Relaxed structures from a DFT study of Cl on O's site in amorphous InGaZnO4

They can include metastable forms and reference structures, such as a clean host or a free molecule. Learned potentials proposed many of the starting structures, and made any amorphous part.

A periodic cell (1 Cl, 24 Ga, 24 In, 95 O and 24 Zn atoms, charge +1), relaxed in r2SCAN:
168
Lattice="12.8387 0 0 0 12.8387 0 0 0 12.8387" pbc="T T T"
O 2.444 6.078 0.135
O 12.644 9.382 0.179
In 12.661 12.6 0.174
In 6.547 12.205 0.329
O 6.67 3.743 0.419
O 9.832 6.521 0.453
O 9.937 9.68 0.544
O 7.116 9.983 0.514
Zn 3.05 10.577 0.534
Zn 11.351 2.775 0.585
In 8.502 8.175 0.641
In 0.825 7.663 0.693
In 1.6 2.383 0.828
Ga 5.205 2.745 0.844
O 2.77 8.555 0.941
Zn 9.385 11.531 0.852
O 5.413 0.966 1.082
O 4.983 6.162 1.089
O 4.774 11.156 1.411
O 1.499 11.684 1.395
Zn 8.372 3.59 1.494
O 12.582 1.53 1.566
Ga 3.424 5.191 1.575
O 11.195 11.907 1.556
Zn 11.581 9.969 1.749
O 7.94 12.258 1.934
Zn 10.89 5.959 1.985
O 1.887 4.041 2.092
O 10.493 3.991 2.078
Zn 4.204 12.803 2.227
O 12.742 6.698 2.307
O 2.619 1.245 2.382
O 4.546 3.648 2.409
In 6.246 9.902 2.451
O 7.633 8.155 2.558
Zn 6.117 6.686 2.68
Ga 3.163 8.075 2.738
O 7.608 5.147 2.846
O 7.509 2.338 2.865
Zn 11.647 0.385 2.951
O 2.846 6.28 3.041
Ga 1.639 12.556 3.011
O 4.915 8.394 3.139
Ga 8.236 0.708 3.201
O 1.821 9.071 3.453
O 11.303 9.287 3.545
O 10.081 1.355 3.611
In 0.779 5.235 3.589
O 10.112 6.602 3.625
In 2.964 2.842 3.652
Ga 10.654 3.144 3.692
In 6.221 3.765 3.697
Zn 9.306 8.325 3.66
Zn 0.059 8.188 3.803
O 3.258 12.057 3.936
O 0.284 0.086 4.143
Ga 8.785 5.553 4.218
O 12.325 3.64 4.31
O 5.354 5.693 4.333
O 6.058 10.521 4.409
Zn 2.781 10.279 4.589
O 2.305 4.373 4.849
O 8.155 12.607 4.765
O 4.436 2.056 4.89
O 9.417 3.885 4.887
Ga 3.563 5.773 4.953
O 0.169 6.706 5.025
Zn 5.145 8.865 5.131
O 8.901 9.361 5.184
Zn 4.236 0.147 5.409
O 3.431 7.512 5.469
In 10.8 9.99 5.539
Zn 9.687 0.635 5.633
Cl 0.714 10.397 5.73
Ga 7.053 11.414 5.656
O 10.846 11.989 5.716
O 6.64 3.793 5.767
O 8.188 6.239 5.818
O 3.792 10.027 6.237
In 12.629 3.212 6.32
Ga 8.327 3.352 6.287
In 12.595 12.798 6.303
In 6.152 6.032 6.412
O 5.912 12.773 6.393
O 0.987 1.573 6.608
O 11.089 1.846 6.591
O 6.134 8.098 6.565
In 4.786 3.055 6.681
O 4.186 5.063 6.722
Zn 8.002 8.657 6.717
Ga 12.803 6.508 6.789
O 8.482 1.593 6.933
O 3.034 12.76 7
O 0.735 4.806 7.161
In 3.056 8.202 7.338
O 11.449 9.065 7.285
O 7.412 10.546 7.267
Zn 9.364 6.033 7.366
Ga 6.899 0.85 7.644
O 11.268 5.954 7.7
O 0.962 7.772 7.717
Ga 3.36 11.127 7.663
Ga 2.191 1.241 7.938
O 8.828 4.173 7.859
O 3.213 2.732 8.007
O 6.105 2.44 8.142
Ga 0.206 9.761 8.093
O 12.503 11.6 8.203
O 8.859 7.696 8.268
Zn 5.997 9.722 8.308
In 10.042 2.241 8.434
In 2.41 4.604 8.354
O 2.118 9.97 8.457
O 6.242 5.896 8.608
O 2.974 6.502 8.825
O 4.569 8.501 8.873
Zn 10.445 8.741 8.921
O 4.579 11.14 9.015
O 11.951 3.145 9.062
Ga 11.778 4.99 9.196
O 7.142 0.067 9.257
In 7.014 3.912 9.357
Ga 4.755 6.712 9.359
O 10.239 0.431 9.477
O 1.378 0.739 9.502
Ga 1.104 7.515 9.636
Ga 11.373 11.85 9.626
O 0.563 5.737 9.727
O 12.663 8.946 9.8
O 10.043 10.51 9.838
Zn 5.359 12.639 10.004
O 8.716 2.684 10.071
O 7.159 9.36 10.051
In 8.117 11.304 10.099
In 8.031 7.351 10.158
Zn 3.559 9.798 10.212
O 2.196 3.627 10.351
O 3.99 1.005 10.633
O 10.643 5.194 10.617
In 0.197 2.152 10.65
O 5.351 3.839 10.662
O 7.775 5.329 10.829
Ga 2.438 0.032 10.906
Ga 3.847 2.871 10.913
O 10.044 8.012 10.855
O 2.08 8.193 11.064
O 4.59 6.486 11.152
Zn 0.793 9.948 11.317
O 6.129 11.413 11.327
O 12.172 11.389 11.276
In 9.487 1.222 11.386
Zn 9.21 4.146 11.39
O 2.458 11.105 11.408
In 1.215 5.075 11.646
Zn 10.908 9.724 11.656
O 11.523 1.261 11.831
Ga 10.857 6.624 11.762
Ga 6.244 9.451 11.752
O 4.456 9.2 11.888
O 8.598 12.322 12.017
O 1.424 0.945 12.128
O 7.053 7.604 12.071
In 6.075 5.441 12.183
O 12.609 6.532 12.185
Ga 3.543 7.585 12.232
O 0.181 3.468 12.38
O 9.444 2.854 12.801
O 3.582 3.088 12.781

A periodic cell (1 Cl, 24 Ga, 24 In, 95 O and 24 Zn atoms, charge +1), relaxed in HSE06:
168
Lattice="12.8387 0 0 0 12.8387 0 0 0 12.8387" pbc="T T T"
O 2.456 6.074 0.11
O 12.649 9.362 0.185
In 12.663 12.612 0.18
O 6.666 3.744 0.415
In 6.542 12.206 0.355
O 9.857 6.568 0.457
O 9.927 9.701 0.547
O 7.103 9.998 0.535
Zn 3.035 10.578 0.54
Zn 11.36 2.786 0.582
In 0.827 7.649 0.696
In 8.508 8.195 0.654
In 1.604 2.384 0.828
Ga 5.212 2.74 0.847
Zn 9.392 11.559 0.847
O 2.761 8.541 0.931
O 5.414 0.963 1.089
O 4.994 6.138 1.073
O 4.763 11.156 1.418
O 1.492 11.702 1.403
Zn 8.372 3.579 1.48
O 12.591 1.538 1.563
Ga 3.427 5.194 1.562
O 11.206 11.914 1.551
Zn 11.579 9.976 1.751
O 7.955 12.297 1.92
Zn 10.885 5.959 1.992
O 1.904 4.041 2.079
O 10.499 3.986 2.081
Zn 4.193 12.805 2.229
O 12.756 6.684 2.306
O 2.612 1.258 2.39
O 4.566 3.64 2.413
In 6.22 9.886 2.448
O 7.633 8.162 2.551
Zn 6.117 6.679 2.67
Ga 3.158 8.07 2.731
Zn 11.651 0.394 2.947
O 7.513 2.342 2.863
O 7.618 5.151 2.852
O 2.852 6.277 3.025
Ga 1.632 12.574 3.018
O 4.907 8.387 3.13
Ga 8.24 0.718 3.208
O 1.826 9.063 3.456
O 10.084 1.358 3.618
In 2.987 2.854 3.638
In 0.789 5.227 3.58
O 10.102 6.597 3.628
O 11.32 9.287 3.554
Ga 10.653 3.146 3.694
In 6.24 3.778 3.684
Zn 9.297 8.318 3.671
Zn 0.065 8.171 3.817
O 3.243 12.065 3.938
O 0.277 0.082 4.149
Ga 8.79 5.542 4.228
O 12.326 3.64 4.303
O 5.357 5.686 4.322
O 6.062 10.507 4.394
Zn 2.772 10.285 4.589
O 2.306 4.376 4.821
O 8.147 12.607 4.761
O 4.397 2.051 4.911
O 9.415 3.873 4.885
Ga 3.57 5.768 4.944
O 0.17 6.675 5.027
Zn 5.144 8.854 5.134
O 8.933 9.331 5.208
Zn 4.207 0.155 5.431
O 3.424 7.5 5.469
In 10.808 9.992 5.535
Zn 9.684 0.626 5.639
Ga 7.027 11.421 5.644
O 6.639 3.768 5.744
Cl 0.709 10.408 5.736
O 10.845 11.983 5.738
O 8.188 6.198 5.83
O 3.785 10.017 6.235
In 12.643 3.189 6.291
Ga 8.323 3.352 6.288
In 12.587 12.787 6.313
In 6.15 6.008 6.397
O 5.91 12.786 6.384
O 6.137 8.056 6.54
O 0.971 1.55 6.628
O 11.091 1.863 6.605
In 4.787 3.055 6.676
O 4.185 5.045 6.689
Zn 7.982 8.654 6.72
Ga 12.816 6.473 6.79
O 8.485 1.592 6.934
O 3.031 12.747 7.033
O 0.728 4.766 7.173
O 7.374 10.53 7.236
In 3.052 8.185 7.33
O 11.45 9.099 7.292
Zn 9.363 6.031 7.386
Ga 6.9 0.852 7.638
O 11.276 5.946 7.701
O 0.962 7.749 7.71
Ga 3.354 11.105 7.665
Ga 2.188 1.239 7.947
O 8.829 4.161 7.858
O 3.206 2.731 7.988
O 6.111 2.446 8.124
Ga 0.201 9.774 8.1
O 12.505 11.611 8.221
O 8.848 7.693 8.294
Zn 5.99 9.739 8.334
In 10.042 2.252 8.433
In 2.411 4.591 8.351
O 2.11 9.948 8.441
O 6.203 5.835 8.57
O 2.985 6.478 8.802
O 4.568 8.483 8.848
Zn 10.425 8.773 8.912
O 4.56 11.123 9.028
O 11.926 3.152 9.114
O 7.126 0.039 9.236
Ga 11.78 4.994 9.204
In 7.002 3.914 9.35
Ga 4.758 6.697 9.336
O 10.263 0.463 9.493
O 1.377 0.764 9.519
Ga 1.099 7.519 9.622
Ga 11.367 11.86 9.636
O 0.563 5.744 9.732
O 12.676 8.954 9.798
O 10.025 10.538 9.841
Zn 5.35 12.623 10.012
O 8.706 2.689 10.064
O 7.166 9.383 10.069
In 8.111 11.326 10.141
In 8.065 7.385 10.199
Zn 3.544 9.773 10.212
O 2.223 3.647 10.348
O 3.982 1.002 10.634
O 10.638 5.234 10.613
In 0.182 2.147 10.662
O 5.364 3.82 10.674
O 7.756 5.357 10.81
Ga 2.43 0.037 10.916
Ga 3.851 2.867 10.921
O 10.066 8.033 10.861
O 2.102 8.193 11.03
O 4.618 6.5 11.135
Zn 0.785 9.949 11.321
O 12.161 11.395 11.288
In 9.496 1.25 11.385
Zn 9.206 4.167 11.352
O 2.446 11.111 11.41
O 6.143 11.429 11.353
In 1.225 5.074 11.633
Zn 10.905 9.741 11.665
O 11.524 1.264 11.847
Ga 10.877 6.646 11.768
Ga 6.247 9.46 11.767
O 4.463 9.193 11.883
O 8.605 12.359 12.013
O 1.419 0.948 12.137
O 7.08 7.632 12.083
In 6.068 5.424 12.165
O 12.627 6.526 12.185
Ga 3.544 7.581 12.209
O 0.205 3.468 12.369
O 9.457 2.885 12.776
O 3.59 3.071 12.785

A periodic cell (1 Cl, 24 Ga, 24 In, 95 O and 24 Zn atoms, charge -1), relaxed in r2SCAN:
168
Lattice="12.8387 0 0 0 12.8387 0 0 0 12.8387" pbc="T T T"
O 9.466 2.807 0.005
In 6.537 12.106 0.145
O 2.462 6.07 0.169
O 12.573 9.363 0.198
In 12.617 12.609 0.161
O 6.735 3.763 0.433
O 7.004 9.873 0.439
O 9.817 6.582 0.493
Zn 2.953 10.623 0.545
Zn 11.359 2.788 0.602
O 9.852 9.751 0.628
O 5.45 0.962 0.705
In 0.824 7.687 0.713
In 8.443 8.206 0.666
Ga 5.271 2.747 0.796
In 1.646 2.312 0.855
O 2.772 8.572 0.926
O 5.019 6.139 1.119
Zn 9.289 11.627 1.062
O 4.695 11.17 1.29
O 1.396 11.69 1.315
O 12.603 1.548 1.517
Zn 8.381 3.464 1.583
Ga 3.463 5.162 1.587
O 11.144 11.957 1.592
Zn 11.538 10.018 1.766
Zn 10.877 6.006 2.021
O 7.583 11.945 2.033
Zn 4.322 0.071 2.08
O 1.933 3.998 2.104
O 10.509 4.046 2.094
O 12.743 6.712 2.326
O 4.577 3.601 2.385
O 2.649 1.13 2.459
In 6.24 10.062 2.472
O 7.612 8.198 2.593
Zn 6.121 6.729 2.704
Ga 3.161 8.101 2.748
Zn 11.71 0.463 2.943
O 7.431 2.226 2.939
O 7.611 5.09 2.906
O 2.882 6.279 3.038
O 4.911 8.458 3.1
Ga 1.733 12.305 3.08
Ga 7.209 0.421 3.328
O 1.781 9.021 3.467
O 5.414 0.12 3.635
In 0.867 5.281 3.578
O 10.075 6.7 3.636
O 11.266 9.334 3.576
O 10.321 1.497 3.726
In 3.008 2.785 3.665
Ga 10.74 3.243 3.727
Zn 9.254 8.432 3.692
In 6.197 3.718 3.774
Zn 0.017 8.205 3.81
O 0.309 0.061 4.13
Ga 8.779 5.611 4.229
O 12.415 3.751 4.314
O 5.393 5.714 4.356
Zn 2.696 10.553 4.399
O 6.251 10.331 4.545
O 8.165 12.52 4.723
O 2.369 4.364 4.847
O 9.509 4.011 4.944
O 4.559 2.325 4.979
Ga 3.61 5.76 4.973
O 0.186 6.722 5.034
Zn 5.106 8.857 5.114
O 8.891 9.474 5.259
Zn 4.675 0.321 5.368
Zn 9.676 0.701 5.372
O 3.482 7.505 5.455
In 10.826 10.054 5.576
Cl 0.665 10.378 5.735
Ga 7.258 11.27 5.746
O 6.726 3.908 5.848
O 8.225 6.371 5.838
O 10.75 12.036 5.895
O 3.7 10.06 6.056
In 12.555 0.019 6.255
In 12.74 3.217 6.28
Ga 8.411 3.39 6.293
In 6.193 6.086 6.447
O 1.081 1.551 6.542
O 6.123 12.639 6.545
O 11.198 1.897 6.623
O 6.165 8.168 6.625
Zn 8.104 8.557 6.744
In 4.842 3.198 6.805
O 4.231 5.176 6.786
Ga 12.825 6.498 6.789
O 3.29 0.031 6.878
O 8.576 1.622 6.871
O 0.788 4.817 7.157
In 3.004 8.248 7.268
O 11.451 9.065 7.301
Zn 9.428 6.004 7.354
O 7.577 10.495 7.483
Ga 3.44 11.176 7.499
Ga 7.039 0.885 7.665
O 11.316 5.951 7.734
O 0.973 7.773 7.713
Ga 2.296 1.23 7.859
O 8.883 4.184 7.892
O 3.234 2.777 8.048
Ga 0.223 9.795 8.076
O 6.178 2.442 8.164
Zn 5.973 9.535 8.219
O 12.511 11.616 8.217
O 8.952 7.641 8.298
In 10.117 2.219 8.427
O 2.156 10.049 8.362
In 2.347 4.591 8.472
O 6.266 5.926 8.664
O 4.468 8.46 8.824
O 2.917 6.492 8.88
O 4.636 11.11 8.882
Zn 10.533 8.696 8.979
O 11.98 3.161 9.123
O 7.239 0.143 9.309
Ga 11.763 4.991 9.252
O 1.443 0.746 9.422
In 7.071 3.889 9.4
Ga 4.716 6.694 9.366
O 10.221 0.404 9.455
Ga 1.139 7.487 9.627
Ga 11.345 11.828 9.611
In 8.027 11.111 9.653
O 0.558 5.715 9.776
O 12.693 8.937 9.762
O 10.004 10.489 9.817
Zn 5.402 12.607 9.915
O 7.11 9.159 9.951
O 8.788 2.676 10.079
In 8.066 7.249 10.149
Zn 3.554 9.86 10.121
O 2.2 3.596 10.408
O 4.018 0.958 10.569
O 10.615 5.241 10.65
In 0.239 2.137 10.656
O 5.372 3.802 10.671
Ga 2.445 0.01 10.846
Ga 3.872 2.82 10.925
O 7.811 5.263 10.858
O 10.052 8.042 10.898
O 1.999 8.153 11.122
O 6.222 11.282 11.12
O 4.565 6.444 11.162
Zn 0.726 9.921 11.332
O 2.421 11.08 11.335
O 12.1 11.353 11.281
In 9.46 1.153 11.383
Zn 9.256 4.102 11.45
In 1.215 5.062 11.713
O 4.437 9.155 11.743
Ga 6.232 9.354 11.658
Zn 10.763 9.811 11.728
O 11.526 1.237 11.777
Ga 10.856 6.659 11.819
O 1.447 0.929 12.082
O 7.066 7.517 12.054
In 6.099 5.453 12.206
Ga 3.513 7.594 12.206
O 8.566 12.384 12.223
O 12.594 6.49 12.262
O 0.202 3.436 12.405
O 3.596 3.064 12.782

A periodic cell (1 Cl, 24 Ga, 24 In, 95 O and 24 Zn atoms, charge -1), relaxed in HSE06:
168
Lattice="12.8387 0 0 0 12.8387 0 0 0 12.8387" pbc="T T T"
O 2.476 6.069 0.138
O 12.59 9.35 0.21
In 6.555 12.114 0.157
In 12.613 12.618 0.174
O 6.728 3.77 0.418
O 6.997 9.88 0.447
O 9.852 6.64 0.501
Zn 11.368 2.804 0.61
O 9.846 9.779 0.633
Zn 2.94 10.633 0.558
O 5.462 0.959 0.711
In 0.83 7.681 0.726
In 8.45 8.234 0.673
Ga 5.28 2.742 0.794
In 1.648 2.31 0.861
O 2.767 8.56 0.908
O 5.031 6.125 1.103
Zn 9.294 11.659 1.098
O 4.692 11.17 1.292
O 1.387 11.708 1.324
O 12.611 1.555 1.518
Zn 8.374 3.455 1.566
Ga 3.471 5.168 1.57
O 11.159 11.963 1.606
Zn 11.544 10.025 1.767
Zn 10.878 6.006 2.029
Zn 4.331 0.07 2.087
O 1.953 4.003 2.088
O 10.53 4.045 2.104
O 7.566 11.931 2.061
O 12.764 6.694 2.324
O 4.598 3.6 2.384
O 2.651 1.147 2.463
In 6.234 10.068 2.469
O 7.62 8.2 2.584
Zn 6.125 6.736 2.687
Ga 3.168 8.101 2.731
O 7.42 2.218 2.929
O 7.635 5.076 2.904
Zn 11.723 0.474 2.952
O 2.895 6.283 3.014
O 4.912 8.469 3.086
Ga 1.732 12.325 3.088
Ga 7.191 0.419 3.336
O 1.793 9.014 3.459
In 3.035 2.8 3.647
In 0.881 5.271 3.572
O 10.075 6.686 3.644
O 11.293 9.325 3.58
O 5.404 0.124 3.652
O 10.336 1.501 3.748
Ga 10.746 3.245 3.732
Zn 9.257 8.413 3.697
In 6.217 3.729 3.757
Zn 0.038 8.188 3.824
O 0.315 0.071 4.146
Ga 8.789 5.593 4.236
O 12.426 3.749 4.312
O 5.412 5.721 4.33
Zn 2.704 10.549 4.399
O 6.261 10.318 4.54
O 8.141 12.531 4.741
O 2.385 4.375 4.814
Ga 3.631 5.765 4.948
O 4.524 2.321 5
O 9.516 4 4.951
O 0.196 6.692 5.037
Zn 5.109 8.849 5.112
O 8.934 9.433 5.271
Zn 4.643 0.335 5.38
Zn 9.672 0.687 5.378
O 3.483 7.505 5.44
In 10.842 10.05 5.564
Cl 0.67 10.389 5.741
Ga 7.205 11.297 5.749
O 6.728 3.887 5.818
O 8.227 6.342 5.843
O 10.763 12.026 5.881
O 3.704 10.049 6.069
In 12.551 0.01 6.26
In 12.743 3.184 6.253
Ga 8.408 3.39 6.294
In 6.201 6.07 6.43
O 1.065 1.53 6.569
O 6.172 8.143 6.614
O 6.1 12.66 6.552
O 11.203 1.899 6.654
O 4.255 5.183 6.729
Zn 8.101 8.55 6.737
In 4.829 3.216 6.799
Ga 0 6.458 6.788
O 3.274 0.013 6.916
O 8.575 1.626 6.877
O 0.767 4.768 7.167
In 2.988 8.231 7.246
O 11.463 9.096 7.302
Zn 9.429 6.001 7.369
O 7.539 10.485 7.46
Ga 3.431 11.156 7.513
Ga 7.028 0.908 7.66
O 11.324 5.953 7.743
O 0.981 7.736 7.707
Ga 2.291 1.228 7.876
O 8.886 4.175 7.889
O 3.22 2.785 8.033
O 6.177 2.468 8.141
Ga 0.217 9.816 8.085
Zn 5.942 9.488 8.209
O 12.499 11.629 8.234
O 8.95 7.64 8.313
O 2.139 10.03 8.348
In 10.11 2.23 8.435
In 2.295 4.554 8.507
O 6.234 5.871 8.626
O 4.433 8.415 8.792
O 2.917 6.429 8.868
O 4.62 11.073 8.898
Zn 10.533 8.715 8.969
O 11.948 3.168 9.183
O 7.221 0.123 9.279
Ga 11.755 4.997 9.264
Ga 4.705 6.653 9.338
O 1.438 0.767 9.443
In 7.051 3.896 9.398
O 10.231 0.439 9.482
Ga 1.139 7.48 9.611
In 7.991 11.087 9.573
Ga 11.323 11.841 9.618
O 0.558 5.709 9.784
O 12.699 8.931 9.754
O 9.966 10.517 9.796
O 7.091 9.148 9.937
Zn 5.394 12.574 9.925
O 8.769 2.684 10.078
Zn 3.518 9.818 10.123
In 8.097 7.276 10.176
O 2.199 3.584 10.429
O 4.012 0.945 10.573
In 0.225 2.132 10.678
O 5.367 3.79 10.676
O 10.61 5.29 10.654
O 7.793 5.289 10.834
Ga 2.432 0.012 10.858
Ga 3.873 2.806 10.938
O 10.066 8.071 10.902
O 4.597 6.461 11.145
O 2.038 8.167 11.064
O 6.278 11.287 11.128
Zn 0.707 9.919 11.334
O 2.4 11.083 11.336
O 12.069 11.352 11.289
In 9.465 1.186 11.396
Zn 9.251 4.129 11.417
In 1.214 5.058 11.717
O 4.451 9.153 11.734
Ga 6.24 9.366 11.658
Zn 10.735 9.843 11.731
O 11.526 1.234 11.797
Ga 10.878 6.697 11.826
O 1.44 0.932 12.094
O 7.099 7.536 12.061
In 6.102 5.457 12.193
O 12.62 6.512 12.247
Ga 3.517 7.596 12.178
O 8.563 12.491 12.319
O 0.213 3.441 12.409
O 9.483 2.854 12.827
O 3.603 3.045 12.79

A periodic cell (24 Ga, 24 In, 96 O and 24 Zn atoms), relaxed in r2SCAN:
168
Lattice="12.8387 0 0 0 12.8387 0 0 0 12.8387" pbc="T T T"
O 9.376 2.975 0.101
O 2.449 6.046 0.146
O 12.557 9.352 0.128
In 6.588 12.113 0.191
In 12.648 12.451 0.258
O 6.653 3.788 0.377
Zn 3.154 10.536 0.419
O 9.805 6.592 0.469
O 7.021 9.893 0.474
Zn 11.311 2.972 0.622
O 9.845 9.72 0.587
O 5.532 0.992 0.701
In 0.835 7.686 0.665
In 8.423 8.19 0.708
In 1.681 2.315 0.807
Ga 5.224 2.759 0.789
O 2.772 8.548 0.952
O 4.999 6.211 1.106
Zn 9.293 11.559 1.085
O 1.576 11.543 1.212
O 4.767 11.195 1.342
Zn 8.189 3.464 1.59
Ga 3.453 5.226 1.599
Zn 11.516 9.858 1.725
O 11.16 11.823 1.659
O 0.207 0.996 2.031
Zn 10.933 6.072 1.975
Zn 4.496 0.104 2.124
O 1.926 3.98 2.095
O 10.928 4.107 2.122
O 7.642 11.959 2.107
O 12.799 6.717 2.31
O 2.866 1.186 2.364
O 4.589 3.666 2.374
In 6.278 10.091 2.532
O 7.603 8.213 2.643
Zn 6.058 6.817 2.711
Ga 1.561 12.664 2.656
Ga 3.121 8.169 2.801
O 7.651 5.031 2.866
O 7.385 2.217 2.972
O 2.874 6.325 3.044
Zn 11.446 0.199 3.12
O 4.875 8.541 3.137
Ga 7.293 0.422 3.434
O 1.675 9.053 3.456
O 11.293 9.298 3.542
In 0.852 5.233 3.587
O 10.048 6.738 3.56
O 5.488 0.067 3.733
O 10.29 1.571 3.671
In 3.052 2.834 3.651
Ga 10.831 3.28 3.752
In 6.198 3.747 3.812
Zn 12.812 8.125 3.805
Zn 9.254 8.473 3.787
Ga 8.791 5.624 4.19
O 5.43 5.767 4.334
O 12.517 3.647 4.393
O 1.656 12.211 4.389
O 6.365 10.34 4.599
O 2.427 4.405 4.832
Zn 2.071 10.312 4.816
O 8.313 12.594 4.848
O 9.533 4.042 4.914
O 4.568 2.338 4.991
Ga 3.638 5.82 4.959
O 0.135 6.657 5.019
Zn 5.077 8.972 5.146
O 11.332 12.239 5.057
O 9.059 9.63 5.3
Zn 4.665 0.357 5.432
O 3.461 7.569 5.434
Zn 9.874 0.794 5.463
In 11.073 10.156 5.491
O 8.258 6.425 5.791
Ga 7.328 11.325 5.795
O 6.766 3.922 5.869
O 3.627 10.118 6.043
O 0.476 10.302 5.995
In 0.291 12.421 6.109
Ga 8.473 3.378 6.294
In 12.657 3.158 6.393
In 6.242 6.147 6.435
O 0.949 1.462 6.591
O 10.932 2.126 6.628
O 6.215 8.237 6.607
O 6.116 12.64 6.579
Zn 8.184 8.657 6.716
In 4.821 3.263 6.811
O 4.287 5.255 6.755
Ga 12.804 6.461 6.777
O 3.222 0.056 6.943
O 8.531 1.623 6.973
O 0.764 4.789 7.156
In 2.992 8.257 7.277
O 11.352 9.08 7.258
Zn 9.407 6.044 7.351
O 7.619 10.539 7.526
Ga 3.451 11.193 7.532
Ga 6.983 0.914 7.712
O 11.29 5.947 7.729
O 0.942 7.771 7.664
Ga 2.221 1.276 7.908
O 8.828 4.221 7.92
Ga 0.212 9.772 7.865
O 3.147 2.832 7.976
O 12.43 11.608 8.102
O 6.09 2.453 8.21
Zn 5.996 9.538 8.199
O 8.93 7.684 8.292
O 2.155 10.054 8.346
In 10.069 2.307 8.517
In 2.278 4.626 8.522
O 6.272 5.977 8.655
O 2.904 6.535 8.842
O 4.473 8.492 8.821
O 4.685 11.133 8.88
Zn 10.521 8.771 8.955
O 11.977 3.215 9.179
Ga 11.744 5.038 9.269
Ga 4.703 6.713 9.335
O 7.267 0.181 9.358
In 7.045 3.926 9.382
O 1.348 0.783 9.464
Ga 1.108 7.543 9.603
Ga 11.43 11.869 9.596
O 12.697 9.001 9.685
In 7.972 11.11 9.69
O 10.823 0.76 9.795
O 0.538 5.768 9.783
O 10.004 10.646 9.8
O 7.075 9.181 9.98
Zn 5.393 12.637 9.961
In 8.044 7.283 10.132
Zn 3.584 9.885 10.099
O 8.776 2.67 10.171
O 2.24 3.68 10.423
O 3.97 0.991 10.541
O 5.346 3.866 10.647
O 10.574 5.282 10.649
In 12.74 1.929 10.715
Ga 2.394 0.051 10.848
O 7.768 5.308 10.84
Ga 3.865 2.86 10.894
O 10.062 8.102 10.857
O 4.567 6.52 11.139
O 1.968 8.156 11.139
O 6.214 11.308 11.164
Zn 0.76 9.939 11.255
O 2.445 11.107 11.267
O 12.148 11.395 11.28
Zn 9.192 4.197 11.487
In 9.459 1.238 11.575
In 1.174 5.021 11.706
Ga 6.218 9.366 11.704
Zn 10.781 9.835 11.693
Ga 10.844 6.713 11.796
O 4.399 9.221 11.814
O 1.323 0.886 12.104
O 7.056 7.549 12.067
In 6.063 5.499 12.19
Ga 3.498 7.595 12.219
O 12.556 6.434 12.3
O 8.601 12.393 12.263
O 11.435 1.279 12.365
O 0.181 3.361 12.433
O 3.572 3.016 12.758
